Relaxed structures from a DFT study of an O vacancy in amorphous In-Ga-Zn oxide (In:Ga:Zn = 5:1:3)

They can include metastable forms and reference structures, such as a clean host or a free molecule. Learned potentials proposed many of the starting structures, and made any amorphous part.

A periodic cell (Ga8In40O95Zn24, charge +2), relaxed in r2SCAN:
167
Lattice="12.8931 0 0 0 12.8931 0 0 0 12.8931" pbc="T T T"
In 1.297 10.212 0.114
In 5.537 10.23 0.116
In 6.535 6.867 0.312
O 11.428 1.367 0.443
O 8.684 12.57 0.559
Zn 0.198 3.911 0.651
O 4.224 6.692 0.718
O 12.268 11.55 0.67
O 4.766 12.028 0.738
O 2.078 12.076 0.791
In 0.431 0.5 0.93
O 1.394 2.327 0.944
O 5.899 1.996 1.094
Zn 2.826 5.215 1.104
In 3.489 2.254 1.214
O 8.441 7.226 1.202
Zn 7.852 1.352 1.293
O 9.264 2.749 1.31
O 6.911 4.898 1.271
In 9.113 4.911 1.367
O 7.201 10.081 1.426
O 0.958 5.565 1.477
Zn 0.831 7.468 1.609
O 10.812 5.973 1.828
O 0.657 9.41 1.894
O 10.099 9.476 1.886
O 4.512 9.488 2.025
Ga 4.112 7.702 2.247
Zn 11.849 10.316 2.201
In 8.796 11.256 2.175
In 3.653 11.906 2.429
In 10.924 1.81 2.472
O 12.249 3.513 2.482
O 2.819 3.796 2.688
O 3.721 1.061 2.928
In 9.924 7.532 2.944
O 2.451 7.657 2.945
O 0.116 0.877 3.055
O 7.261 0.913 3.155
Zn 5.541 1.729 3.17
O 9.915 12.839 3.189
In 6.662 5.162 3.336
In 12.289 5.504 3.253
O 5.341 6.795 3.267
In 6.246 9.88 3.261
In 1.098 2.801 3.411
O 12.116 7.639 3.433
O 8.707 5.378 3.498
Zn 1.776 9.425 3.514
O 2.231 11.251 3.842
O 5.49 3.553 3.942
O 5.146 11.506 4.023
O 11.874 10.748 4.133
Zn 3.685 4.414 4.213
O 8.109 10.801 4.152
Ga 8.543 1.409 4.329
O 10.148 2.363 4.334
In 0.443 12.328 4.534
O 1.056 5.291 4.585
Zn 2.067 6.894 4.716
O 6.661 8.487 4.69
O 9.869 8.199 4.969
In 9.414 4.209 5.117
In 10.154 11.883 5.079
O 11.231 5.171 5.152
Ga 5.425 7.167 5.194
In 12.058 8.751 5.205
O 3.794 6.158 5.316
O 1.34 8.607 5.285
Zn 6.653 12.146 5.294
O 7.818 2.87 5.424
O 0.754 2.764 5.536
O 6.549 5.628 5.526
In 3.609 11.929 5.498
O 8.38 0.184 5.737
In 8.202 9.342 5.823
O 1.912 0.161 5.87
O 11.823 0.005 5.966
O 3.686 3.52 6.026
In 5.918 3.591 6.08
O 5.131 0.299 6.167
Zn 2.396 2.018 6.367
In 0.075 5.225 6.449
Zn 10.111 6.786 6.373
In 12.052 2.037 6.633
O 3.632 10.165 6.583
O 9.507 10.76 6.749
O 12.507 10.075 6.821
O 6.682 10.678 6.826
Ga 3.532 5.175 6.913
O 9.058 5.253 7.006
O 11.962 7.13 6.952
O 5.48 7.835 6.982
Zn 8.251 1.647 7.09
In 1.662 9.529 7.138
O 10.13 2.248 7.412
O 1.925 5.792 7.439
In 7.152 6.379 7.418
Ga 5.218 9.625 7.365
O 8.573 7.985 7.465
Zn 12.668 12.008 7.639
O 6.368 2.349 7.67
Ga 4.982 1.075 7.819
O 5.14 5.072 7.82
Zn 10.875 10.092 7.89
O 12.26 3.968 7.997
Zn 8.064 11.672 7.979
O 3.224 1.572 8.097
O 12.783 1.062 8.401
O 1.484 11.318 8.44
In 10.088 4.048 8.568
O 8.464 0.563 8.784
Zn 11.608 7.199 8.855
O 2.104 8.48 8.857
O 11.265 11.686 9.073
In 1.886 0.388 9.169
In 10.588 0.787 9.23
O 4.891 9.828 9.225
O 5.723 0.436 9.349
O 8.119 3.963 9.432
In 2.058 6.409 9.442
O 6.821 6.842 9.418
O 10.76 8.88 9.373
In 8.656 8.65 9.485
O 7.992 10.588 9.601
In 7.036 2.112 9.768
O 10.418 5.817 9.795
In 5.273 5.273 9.898
In 0.155 3.301 9.976
O 2.086 4.361 9.981
In 2.546 10.129 9.996
Zn 5.327 11.598 9.956
O 0.125 6.752 10.12
Zn 5.481 8.202 10.105
O 10.899 2.707 10.171
O 3.272 12.065 10.327
O 3.933 6.837 10.39
O 5.238 3.279 10.49
Zn 11.405 10.439 10.578
O 1.423 1.751 10.688
In 8.367 5.65 10.676
In 3.187 2.903 11.009
O 0.31 9.826 11.134
O 9.923 0.355 11.208
O 8.548 7.679 11.304
In 8.407 11.781 11.308
Ga 11.229 5.64 11.543
Ga 0.103 7.976 11.471
O 6.353 11.784 11.639
O 6.497 5.43 11.656
O 7.61 2.176 11.822
O 12.474 4.335 11.791
O 9.973 10.432 11.928
O 5.713 8.417 12.046
O 3.244 9.852 12.013
In 9.857 2.417 12.064
Zn 3.484 7.813 12.142
O 3.952 1.329 12.211
O 9.645 4.724 12.178
O 11.4 7.396 12.229
Zn 3.297 12.403 12.2
Zn 5.771 0.533 12.612
In 6.048 3.594 12.616
O 1.524 7.856 12.621
O 3.835 3.966 12.861
In 9.658 8.536 12.856
Zn 10.674 12.389 12.852

A periodic cell (Ga8In40O95Zn24, charge +2), relaxed in HSE06:
167
Lattice="12.8931 0 0 0 12.8931 0 0 0 12.8931" pbc="T T T"
In 1.277 10.217 0.107
In 5.57 10.215 0.137
In 6.525 6.847 0.3
O 11.423 1.377 0.456
O 8.686 12.559 0.57
Zn 0.188 3.916 0.66
O 4.22 6.688 0.727
O 12.257 11.568 0.683
O 4.73 11.982 0.717
O 2.051 12.075 0.784
O 1.372 2.322 0.884
In 0.418 0.505 0.955
O 5.939 1.979 1.056
Zn 2.825 5.203 1.12
In 3.437 2.246 1.208
O 8.426 7.234 1.178
Zn 7.877 1.357 1.289
O 9.273 2.767 1.283
O 6.903 4.902 1.27
In 9.1 4.922 1.367
O 0.956 5.555 1.502
O 7.204 10.1 1.452
Zn 0.855 7.463 1.602
O 10.785 5.981 1.86
O 0.651 9.406 1.877
O 10.095 9.474 1.876
O 4.543 9.46 2.022
Zn 11.847 10.323 2.206
In 8.796 11.256 2.19
Ga 4.121 7.691 2.256
In 3.648 11.91 2.419
In 10.908 1.817 2.465
O 12.235 3.52 2.5
O 2.783 3.759 2.719
O 3.755 1.054 2.875
In 9.94 7.565 2.933
O 2.46 7.662 2.948
O 0.137 0.905 3.066
O 7.277 0.931 3.146
Zn 5.557 1.751 3.123
O 9.959 12.801 3.171
In 6.657 5.164 3.335
In 12.268 5.514 3.267
O 5.336 6.778 3.283
In 6.24 9.882 3.271
In 1.055 2.839 3.462
O 8.685 5.347 3.495
O 12.109 7.641 3.454
Zn 1.759 9.426 3.51
O 2.235 11.252 3.822
O 5.508 3.556 3.947
O 5.129 11.501 4.008
O 11.903 10.755 4.142
Zn 3.703 4.388 4.215
O 8.08 10.809 4.152
Ga 8.507 1.442 4.348
O 10.101 2.376 4.288
In 0.458 12.341 4.522
O 1.023 5.296 4.603
Zn 2.061 6.889 4.71
O 6.651 8.491 4.692
O 9.864 8.205 4.955
In 9.408 4.213 5.115
In 10.178 11.918 5.077
O 11.223 5.159 5.161
Ga 5.424 7.16 5.202
In 12.066 8.761 5.209
O 3.787 6.152 5.316
O 1.342 8.61 5.29
Zn 6.666 12.126 5.3
O 7.818 2.885 5.453
O 6.545 5.628 5.543
In 3.622 11.913 5.49
O 0.758 2.759 5.566
O 8.396 0.195 5.726
O 1.941 0.156 5.829
In 8.203 9.348 5.81
O 11.848 0.018 5.956
O 3.704 3.516 6.028
In 5.923 3.605 6.098
O 5.143 0.256 6.183
Zn 10.113 6.782 6.347
Zn 2.422 2.002 6.358
In 0.063 5.232 6.466
O 3.637 10.169 6.588
In 12.086 2.028 6.681
O 9.519 10.766 6.711
O 12.52 10.065 6.825
O 6.697 10.663 6.83
Ga 3.529 5.171 6.907
O 11.954 7.125 6.949
O 9.059 5.263 7.003
O 5.481 7.837 6.979
Zn 8.274 1.654 7.094
In 1.671 9.532 7.135
O 10.16 2.265 7.407
In 7.158 6.397 7.416
Ga 5.225 9.624 7.367
O 1.924 5.767 7.455
O 8.556 8.005 7.464
Zn 12.671 12 7.649
O 6.361 2.348 7.67
Ga 4.999 1.056 7.819
O 5.123 5.069 7.828
Zn 10.875 10.104 7.875
O 12.277 3.971 8.019
Zn 8.088 11.67 7.98
O 3.239 1.533 8.08
O 12.789 1.031 8.412
O 1.495 11.318 8.443
In 10.097 4.047 8.567
O 8.486 0.578 8.771
O 2.121 8.49 8.846
Zn 11.608 7.202 8.857
O 11.252 11.69 9.071
In 1.9 0.386 9.165
In 10.591 0.785 9.249
O 4.911 9.829 9.225
O 10.755 8.885 9.349
O 5.748 0.438 9.352
O 8.137 3.962 9.421
In 2.062 6.418 9.439
O 6.807 6.817 9.41
In 8.668 8.666 9.474
O 8.02 10.598 9.607
In 7.039 2.124 9.759
O 10.419 5.806 9.79
In 5.267 5.274 9.894
In 0.166 3.336 10.001
O 2.087 4.389 10.031
In 2.557 10.129 9.985
Zn 5.331 11.605 9.973
O 0.14 6.778 10.106
Zn 5.474 8.195 10.113
O 10.909 2.7 10.176
O 3.271 12.059 10.323
O 3.93 6.832 10.39
O 5.227 3.29 10.499
O 1.445 1.781 10.64
Zn 11.388 10.431 10.572
In 8.358 5.646 10.66
In 3.188 2.916 11.029
O 9.913 0.352 11.215
O 0.28 9.816 11.158
O 8.558 7.674 11.265
In 8.414 11.772 11.324
Ga 11.202 5.641 11.542
Ga 0.095 7.968 11.478
O 6.498 5.42 11.65
O 6.367 11.77 11.657
O 7.634 2.217 11.786
O 12.454 4.35 11.796
O 9.953 10.411 11.924
O 3.196 9.838 11.992
In 9.847 2.427 12.051
Zn 3.469 7.808 12.149
O 5.716 8.415 12.061
O 3.929 1.326 12.222
O 9.627 4.743 12.179
O 11.386 7.389 12.221
Zn 3.272 12.396 12.196
Zn 5.736 0.507 12.628
In 6.058 3.586 12.61
O 1.511 7.834 12.62
In 9.644 8.525 12.839
O 3.844 3.947 12.891
Zn 10.664 12.412 12.872

A periodic cell (Ga8In40O95Zn24), relaxed in r2SCAN:
167
Lattice="12.8931 0 0 0 12.8931 0 0 0 12.8931" pbc="T T T"
In 9.79 8.443 0.037
In 1.09 10.522 0.029
In 5.726 10.299 0.159
Zn 2.72 5.657 0.316
In 6.388 6.867 0.326
O 11.595 1.357 0.46
O 8.893 12.489 0.555
Zn 0.26 4.113 0.727
O 4.255 6.927 0.691
O 4.846 12.131 0.695
O 2.042 12.239 0.815
O 1.427 2.524 0.878
Zn 8.101 1.386 0.979
O 8.266 7.247 1.119
O 0.13 9.107 1.066
O 5.571 2.177 1.162
In 3.446 2.277 1.222
O 9.471 2.818 1.199
O 6.917 4.83 1.216
In 9.1 4.983 1.353
O 1.123 5.697 1.388
O 7.23 10.149 1.579
O 4.518 9.673 1.833
Zn 0.87 7.523 1.857
O 9.966 9.378 1.992
O 10.53 6.339 2.074
In 8.873 11.271 2.23
Ga 4.172 7.889 2.325
In 3.671 11.879 2.364
In 11.141 1.824 2.509
O 12.229 3.733 2.499
Zn 11.821 9.495 2.546
O 7.485 1.036 2.838
O 2.456 7.877 2.922
O 3.766 1.051 2.974
Zn 5.676 1.517 3.034
O 5.453 6.748 3.05
In 9.083 7.592 3.128
O 10.003 12.885 3.229
O 0.1 1.126 3.297
In 6.469 4.974 3.263
In 12.001 5.697 3.363
O 12.473 7.797 3.436
In 6.218 9.869 3.392
O 8.526 5.287 3.458
In 1.051 3.055 3.597
O 5.4 3.328 3.938
O 2.311 11.245 3.871
O 5.253 11.692 4.001
Zn 3.498 3.282 4.079
O 11.948 10.714 4.123
Ga 8.646 1.378 4.196
O 8.197 10.848 4.216
O 10.183 2.435 4.311
O 7.339 8.214 4.288
O 4.602 8.842 4.315
Zn 2.735 9.388 4.271
O 0.865 5.359 4.52
Zn 2.109 6.781 4.536
In 0.48 12.363 4.453
Ga 5.383 7.247 4.969
O 10.072 8.195 4.996
In 9.3 4.213 5.093
In 10.208 11.845 5.077
O 11.104 5.221 5.242
O 3.782 6.262 5.315
In 12.214 8.699 5.314
Zn 6.707 12.167 5.337
O 7.764 2.811 5.357
O 6.487 5.6 5.405
O 1.487 8.486 5.476
In 3.651 12.109 5.455
O 8.415 0.223 5.652
O 0.661 2.991 5.813
In 8.318 9.311 5.821
O 1.897 0.235 5.886
O 11.855 12.884 6
O 3.68 3.439 6.071
In 5.896 3.6 6.078
O 5.177 0.343 6.268
Zn 10.165 6.745 6.399
In 0.126 5.172 6.498
In 11.958 2.031 6.632
Zn 2.26 2.071 6.552
O 3.62 10.345 6.63
O 5.772 7.986 6.719
O 6.753 10.675 6.747
Ga 3.537 5.215 6.783
O 9.562 10.78 6.783
O 12.57 10.092 6.864
Zn 8.174 1.627 7.034
O 8.964 5.21 7.002
O 12.038 7.107 6.969
In 1.713 9.535 7.239
In 7.146 6.43 7.271
Ga 5.238 9.672 7.258
O 10.062 2.193 7.449
O 8.691 7.96 7.448
O 1.959 5.639 7.574
Zn 12.699 12.062 7.632
O 6.367 2.391 7.728
O 5.185 5.103 7.698
Ga 4.961 1.14 7.9
Zn 10.936 10.146 7.942
O 12.125 4.03 8.03
Zn 8.081 11.613 7.982
O 3.19 1.605 8.251
O 0.02 1.208 8.42
O 1.411 11.302 8.542
In 9.999 4.048 8.551
O 8.382 0.523 8.74
Zn 11.673 7.235 8.853
O 2.125 8.41 8.907
O 5.025 9.79 9.122
O 11.326 11.754 9.103
In 10.468 0.767 9.241
In 1.901 0.32 9.263
O 6.939 6.796 9.332
O 5.664 0.432 9.42
O 10.87 8.915 9.39
In 8.784 8.61 9.476
O 8.143 3.844 9.627
In 2.07 6.347 9.624
O 8.13 10.557 9.603
O 10.329 5.835 9.725
In 0.123 3.171 9.825
In 5.394 5.208 9.767
In 7.054 2.017 9.85
Zn 5.375 11.526 9.934
Zn 5.582 8.159 9.991
O 10.925 2.681 10.091
O 1.95 4.232 10.059
In 2.394 10.06 10.091
O 12.875 6.532 10.184
O 4.101 6.77 10.207
O 3.302 11.958 10.325
O 5.22 3.261 10.466
In 8.369 5.684 10.719
Zn 11.604 10.513 10.668
O 1.303 1.608 10.866
In 3.174 2.886 11.005
O 0.416 9.545 11.067
O 9.823 0.493 11.216
O 8.647 7.71 11.314
Ga 11.329 5.644 11.361
In 8.505 11.702 11.355
O 6.47 5.455 11.63
Ga 0.245 7.783 11.621
O 6.433 11.728 11.605
O 12.266 4.094 11.87
O 1.94 7.079 11.878
O 5.72 8.517 11.943
O 7.229 1.907 12.008
Zn 3.678 8.023 12.028
O 10.107 10.385 11.987
In 10.402 2.686 12.129
O 3.035 9.912 12.111
O 3.81 1.301 12.188
O 9.696 4.832 12.185
O 12.608 11.962 12.177
Zn 3.402 12.257 12.211
O 11.495 7.259 12.303
Zn 5.75 0.658 12.554
In 5.947 3.638 12.613
Zn 10.795 12.468 12.727
In 0.689 0.85 12.825
O 3.745 4.055 12.806

A periodic cell (Ga8In40O95Zn24), relaxed in HSE06:
167
Lattice="12.8931 0 0 0 12.8931 0 0 0 12.8931" pbc="T T T"
In 9.773 8.433 0.016
In 1.051 10.538 0.057
In 5.75 10.291 0.18
Zn 2.737 5.665 0.315
In 6.398 6.861 0.281
O 11.598 1.392 0.454
O 8.9 12.472 0.569
Zn 0.27 4.118 0.742
O 4.281 6.924 0.699
O 4.834 12.104 0.683
O 2.025 12.244 0.808
O 1.43 2.518 0.851
Zn 8.125 1.387 0.958
O 5.543 2.196 1.143
O 8.261 7.252 1.096
O 0.144 9.107 1.092
In 3.433 2.259 1.205
O 9.475 2.842 1.162
O 6.903 4.848 1.214
In 9.081 4.992 1.35
O 1.136 5.707 1.367
O 7.234 10.159 1.596
O 4.546 9.644 1.834
Zn 0.875 7.518 1.888
O 9.967 9.368 1.978
O 10.513 6.317 2.107
In 8.884 11.259 2.235
Ga 4.184 7.875 2.335
In 3.683 11.896 2.362
In 11.145 1.835 2.507
O 12.245 3.736 2.518
Zn 11.814 9.479 2.562
O 7.477 1.077 2.815
O 3.771 1.048 2.934
O 2.472 7.868 2.935
Zn 5.669 1.576 3.017
O 5.421 6.732 3.103
In 9.093 7.603 3.114
O 10.006 12.89 3.221
O 0.088 1.122 3.298
In 6.466 4.993 3.264
In 11.983 5.686 3.396
In 6.221 9.854 3.396
O 8.506 5.283 3.454
O 12.47 7.784 3.458
In 1.048 3.033 3.61
O 2.326 11.249 3.848
O 5.393 3.364 3.944
O 5.251 11.673 3.991
Zn 3.487 3.362 4.099
O 11.96 10.726 4.128
Ga 8.632 1.389 4.173
O 10.135 2.468 4.247
O 8.214 10.86 4.21
O 7.385 8.236 4.256
O 4.614 8.841 4.331
Zn 2.745 9.393 4.257
In 0.491 12.364 4.443
O 0.839 5.378 4.554
Zn 2.087 6.796 4.561
Ga 5.33 7.226 5
O 10.093 8.194 4.994
In 9.279 4.22 5.086
In 10.222 11.876 5.07
O 11.086 5.202 5.254
O 3.746 6.25 5.35
In 12.226 8.704 5.327
Zn 6.723 12.152 5.321
O 7.756 2.823 5.37
O 6.478 5.604 5.424
O 1.494 8.517 5.482
In 3.666 12.09 5.45
O 8.423 0.239 5.627
O 1.918 0.22 5.847
O 0.655 2.985 5.817
In 8.351 9.316 5.796
O 11.874 0.001 6
O 3.683 3.439 6.087
In 5.892 3.614 6.088
O 5.19 0.306 6.269
Zn 10.169 6.738 6.391
Zn 2.263 2.05 6.546
In 0.12 5.164 6.515
O 3.634 10.345 6.637
In 11.992 2.02 6.679
O 5.768 7.972 6.714
O 6.776 10.654 6.719
Ga 3.52 5.198 6.815
O 9.579 10.791 6.755
O 12.592 10.086 6.872
Zn 8.181 1.636 7.018
O 8.966 5.205 7.009
O 12.038 7.094 6.97
In 1.736 9.543 7.247
Ga 5.261 9.667 7.244
In 7.154 6.44 7.264
O 8.679 7.972 7.442
O 10.091 2.176 7.467
O 1.946 5.627 7.605
Zn 12.718 12.079 7.64
O 6.358 2.393 7.724
O 5.17 5.091 7.707
Ga 4.981 1.123 7.889
Zn 10.949 10.175 7.929
O 12.13 4.016 8.042
Zn 8.086 11.601 7.967
O 3.213 1.571 8.227
O 0.12 1.23 8.404
O 1.421 11.313 8.545
In 10.014 4.033 8.551
O 8.358 0.531 8.709
Zn 11.682 7.245 8.854
O 2.118 8.43 8.923
O 5.098 9.78 9.098
O 11.332 11.789 9.095
In 1.947 0.318 9.267
In 10.405 0.756 9.257
O 6.93 6.756 9.319
O 5.668 0.425 9.419
O 10.866 8.926 9.362
In 8.795 8.62 9.462
O 8.187 3.803 9.644
In 2.064 6.349 9.642
O 8.174 10.563 9.591
O 10.34 5.815 9.721
In 7.039 2.013 9.849
In 0.141 3.134 9.813
In 5.386 5.204 9.762
Zn 5.365 11.514 9.94
Zn 5.561 8.14 9.985
O 10.957 2.636 10.107
O 1.936 4.22 10.077
In 2.312 10.069 10.12
O 12.876 6.554 10.197
O 4.092 6.748 10.2
O 3.299 11.924 10.327
O 5.207 3.271 10.469
In 8.374 5.669 10.692
Zn 11.562 10.516 10.665
O 1.316 1.588 10.867
In 3.17 2.895 11.027
O 0.375 9.56 11.092
O 9.772 0.454 11.206
O 8.649 7.695 11.275
Ga 11.33 5.663 11.358
In 8.493 11.67 11.369
O 6.485 5.438 11.616
Ga 0.244 7.793 11.637
O 6.436 11.69 11.612
O 12.256 4.114 11.878
O 1.943 7.098 11.871
O 5.706 8.521 11.945
O 7.194 1.898 12.002
O 10.071 10.348 11.973
In 10.448 2.755 12.137
Zn 3.666 8.056 12.069
O 2.971 9.92 12.12
O 3.794 1.289 12.178
O 9.692 4.864 12.185
O 12.579 11.972 12.214
Zn 3.386 12.235 12.214
O 11.489 7.271 12.305
Zn 5.723 0.658 12.55
In 5.942 3.641 12.611
Zn 10.775 12.519 12.725
In 0.682 0.852 12.818
O 3.742 4.049 12.805

A periodic cell (Ga8In40O95Zn24), relaxed in r2SCAN:
167
Lattice="12.8931 0 0 0 12.8931 0 0 0 12.8931" pbc="T T T"
O 3.783 4.087 0.023
In 9.746 8.431 0.082
In 5.683 10.313 0.137
Zn 10.796 12.305 0.101
In 6.378 6.883 0.314
Zn 2.672 5.704 0.445
O 11.458 1.313 0.545
In 1.176 10.114 0.473
O 4.676 12.043 0.568
O 8.805 12.607 0.623
O 1.339 2.367 0.735
Zn 0.307 4.039 0.697
O 4.248 6.984 0.671
O 5.937 1.966 1.02
O 12.265 11.446 1.033
In 0.467 0.52 1.079
O 2.008 12.007 1.074
Zn 7.885 1.4 1.245
O 6.954 4.839 1.213
O 8.229 7.279 1.174
In 3.357 2.379 1.29
O 9.335 2.817 1.37
In 9.132 5 1.366
O 0.918 5.845 1.391
O 7.198 10.229 1.577
Zn 0.948 7.819 1.751
O 4.531 9.642 1.859
O 10.552 6.41 1.996
O 9.977 9.447 1.99
In 8.829 11.327 2.255
Ga 4.195 7.854 2.35
Zn 11.837 9.92 2.374
In 3.734 11.802 2.389
In 10.97 1.923 2.53
O 12.175 3.756 2.465
O 3.797 0.98 2.809
O 2.685 3.669 2.874
O 2.48 7.81 2.964
O 7.374 0.998 3.146
Zn 5.577 1.605 3.096
O 5.4 6.612 3.085
In 9.169 7.642 3.121
O 0.129 1.096 3.168
In 12.167 5.85 3.152
O 12.486 8.046 3.223
O 9.945 0.068 3.291
In 6.614 4.965 3.284
In 6.232 9.833 3.383
O 8.636 5.309 3.474
In 0.898 3.138 3.685
O 2.334 11.203 3.94
O 5.477 3.395 3.988
O 5.255 11.629 4.011
O 11.965 10.786 4.154
O 8.21 10.875 4.232
Zn 3.733 4.316 4.255
O 7.374 8.198 4.254
O 4.634 8.742 4.293
Zn 2.796 9.366 4.311
Ga 8.654 1.413 4.368
O 10.285 2.418 4.482
O 0.908 5.354 4.487
In 0.532 12.36 4.467
Zn 2.14 6.797 4.604
Ga 5.449 7.185 4.971
O 10.136 8.267 4.957
In 9.425 4.27 5.116
O 11.203 5.345 5.107
In 10.246 11.877 5.093
In 12.266 8.783 5.201
O 3.822 6.063 5.295
Zn 6.756 12.169 5.289
O 6.552 5.589 5.445
O 7.867 2.871 5.463
O 1.512 8.463 5.502
In 3.678 12.099 5.476
O 1.97 0.349 5.732
O 8.468 0.207 5.796
O 0.691 2.982 5.799
In 8.35 9.322 5.79
O 11.916 0.017 5.966
In 5.953 3.589 6.137
O 3.717 3.516 6.154
O 5.241 0.281 6.275
Zn 10.197 6.832 6.364
Zn 2.399 2.09 6.478
In 0.104 5.271 6.47
O 3.69 10.275 6.544
In 11.939 2.043 6.614
O 5.766 7.945 6.704
O 6.838 10.668 6.717
O 12.639 10.107 6.835
O 9.647 10.759 6.773
Ga 3.568 5.213 6.986
O 9.069 5.279 6.982
O 12.043 7.171 6.961
Zn 8.221 1.637 7.14
Ga 5.318 9.668 7.212
In 7.173 6.421 7.331
In 1.792 9.576 7.254
O 8.706 7.989 7.395
O 10.084 2.219 7.497
O 1.944 5.816 7.52
Zn 12.711 12.018 7.632
O 6.366 2.311 7.747
O 5.269 5.157 7.788
Ga 4.986 1.016 7.933
Zn 11.01 10.037 7.897
Zn 8.25 11.638 7.919
O 12.135 4.07 8.026
O 3.212 1.455 8.17
O 12.668 1.105 8.438
O 1.595 11.451 8.38
In 9.968 4.069 8.56
O 8.475 0.504 8.852
Zn 11.645 7.172 8.858
O 2.001 8.625 9.037
O 5.213 9.88 9.049
O 11.363 11.617 9.132
In 1.704 0.536 9.294
In 10.604 0.727 9.283
O 7.062 6.968 9.349
O 10.77 8.844 9.361
O 5.667 0.363 9.493
O 8.065 3.971 9.459
In 8.672 8.591 9.469
In 2.172 6.557 9.599
O 8.059 10.613 9.624
In 7.077 2.076 9.839
O 3.053 4.65 9.832
O 10.362 5.81 9.783
Zn 6.059 11.41 9.782
In 12.773 3.405 9.941
In 5.117 5.225 9.892
Zn 5.678 8.287 9.997
O 0.092 6.591 10.076
O 10.776 2.704 10.204
O 4.182 7.098 10.196
In 1.951 10.311 10.242
O 1.432 2.251 10.457
O 5.37 3.191 10.598
Zn 11.408 10.297 10.634
In 8.309 5.683 10.694
O 1.746 12.249 10.991
In 3.249 2.999 11.071
O 10.104 0.289 11.287
O 8.704 7.679 11.338
O 0.215 9.575 11.347
In 8.567 11.768 11.428
Ga 11.187 5.642 11.499
O 6.409 5.493 11.61
Ga 0.263 7.698 11.589
O 6.523 11.838 11.668
O 12.457 4.355 11.806
O 7.762 2.172 11.865
O 1.963 7.043 11.89
Zn 3.689 8.09 11.952
O 5.843 8.571 11.961
O 3.044 9.949 12.011
O 10.054 10.376 12.043
In 9.921 2.383 12.146
O 3.808 1.347 12.235
O 9.639 4.761 12.21
O 11.491 7.295 12.302
Zn 3.087 12.403 12.312
Zn 5.644 0.56 12.518
In 6.099 3.601 12.607
